Relaxed crystal structures

Cs2NiF6 (Fm-3m), relaxed in r2SCAN:
{"group": "Fm-3m", "cell": {"a": 8.895}, "sites": [["Cs", "8c", 0.25, 0.25, 0.25], ["Ni", "4a", 0, 0, 0], ["F", "24e", 0.2003, 0, 0]]}

CsTl2F3 (P-3m1), relaxed in r2SCAN:
{"group": "P-3m1", "cell": {"a": 4.05, "c": 9.838}, "sites": [["Cs", "1a", 0, 0, 0], ["Tl", "2d", "1/3", "2/3", 0.6563], ["F", "2d", "1/3", "2/3", 0.1847], ["F", "1b", 0, 0, 0.5]]}

CsTl3F4 (Pm), relaxed in r2SCAN:
{"group": "Pm", "cell": {"a": 6.155, "b": 5.192, "c": 5.986, "beta": 88.42}, "sites": [["Cs", "1a", 0.27, 0, 0.985], ["Tl", "1b", 0.7504, 0.5, -0.0231], ["Tl", "1a", 0.7811, 0, 0.4809], ["Tl", "1b", 0.2722, 0.5, 0.4682], ["F", "1a", 0.7882, 0, 0.0761], ["F", "1b", 0.1234, 0.5, 0.8452], ["F", "1a", 0.1724, 0, 0.4841], ["F", "1b", 0.8966, 0.5, 0.3544]]}

CsTl4F5 (I-4), relaxed in r2SCAN:
{"group": "I-4", "cell": {"a": 8.684, "c": 6.151}, "sites": [["Cs", "2a", 0, 0, 0], ["Tl", "8g", 0.193, 0.4241, 0.0093], ["F", "2b", 0, 0, 0.5], ["F", "8g", 0.3086, 0.1096, 0.12]]}

CsTl3F4 (Cm), relaxed in r2SCAN:
{"group": "Cm", "cell": {"a": 13.629, "b": 5.227, "c": 5.916, "beta": 114.54}, "sites": [["Cs", "2a", 0.135, 0, 0.12], ["Tl", "2a", 0.3698, 0, 0.8436], ["Tl", "2a", 0.8796, 0, 0.3579], ["Tl", "2a", 0.6159, 0, 0.5826], ["F", "2a", 0.9049, 0, 0.98], ["F", "2a", 0.5589, 0, 0.9212], ["F", "2a", 0.0714, 0, 0.5646], ["F", "2a", 0.4195, 0, 0.301]]}

CsTl4F5 (C2/m), relaxed in r2SCAN:
{"group": "C2/m", "cell": {"a": 13.374, "b": 3.983, "c": 9.819, "beta": 119.34}, "sites": [["Cs", "2a", 0, 0, 0], ["Tl", "4i", 0.1938, 0, 0.7954], ["Tl", "4i", 0.3952, 0, 0.5867], ["F", "2c", 0, 0, 0.5], ["F", "4i", 0.2074, 0, 0.326], ["F", "4i", 0.3771, 0, 0.0882]]}

CsBi2F7 (P-3m1), relaxed in r2SCAN:
{"group": "P-3m1", "cell": {"a": 4.07, "c": 11.302}, "sites": [["Cs", "1a", 0, 0, 0], ["Bi", "2d", "1/3", "2/3", 0.3431], ["F", "2d", "1/3", "2/3", 0.1554], ["F", "2c", 0, 0, 0.2714], ["F", "2d", "1/3", "2/3", 0.6366], ["F", "1b", 0, 0, 0.5]]}

CsTl3F4 (Cm), relaxed in r2SCAN:
{"group": "Cm", "cell": {"a": 7.932, "b": 7.817, "c": 6.185, "beta": 91.13}, "sites": [["Cs", "2a", 0, 0, 0], ["Tl", "2a", 0.496, 0, 0.0292], ["Tl", "4b", 0.2469, 0.2483, 0.5194], ["F", "2a", 0.0498, 0, 0.4839], ["F", "2a", 0.438, 0, 0.4094], ["F", "4b", 0.2142, 0.2872, 0.1363]]}

CsTl3F4 (Pmc21), relaxed in r2SCAN:
{"group": "Pmc2_1", "cell": {"a": 5.184, "b": 12.157, "c": 6.053}, "sites": [["Cs", "2a", 0, 0.3696, 0.985], ["Tl", "2b", 0.5, 0.3761, 0.473], ["Tl", "2b", 0.5, 0.1052, 0.974], ["Tl", "2a", 0, 0.1342, 0.4744], ["F", "2b", 0.5, 0.2956, 0.8328], ["F", "2a", 0, 0.3443, 0.4854], ["F", "2a", 0, 0.1392, 0.0759], ["F", "2b", 0.5, 0.1909, 0.3458]]}
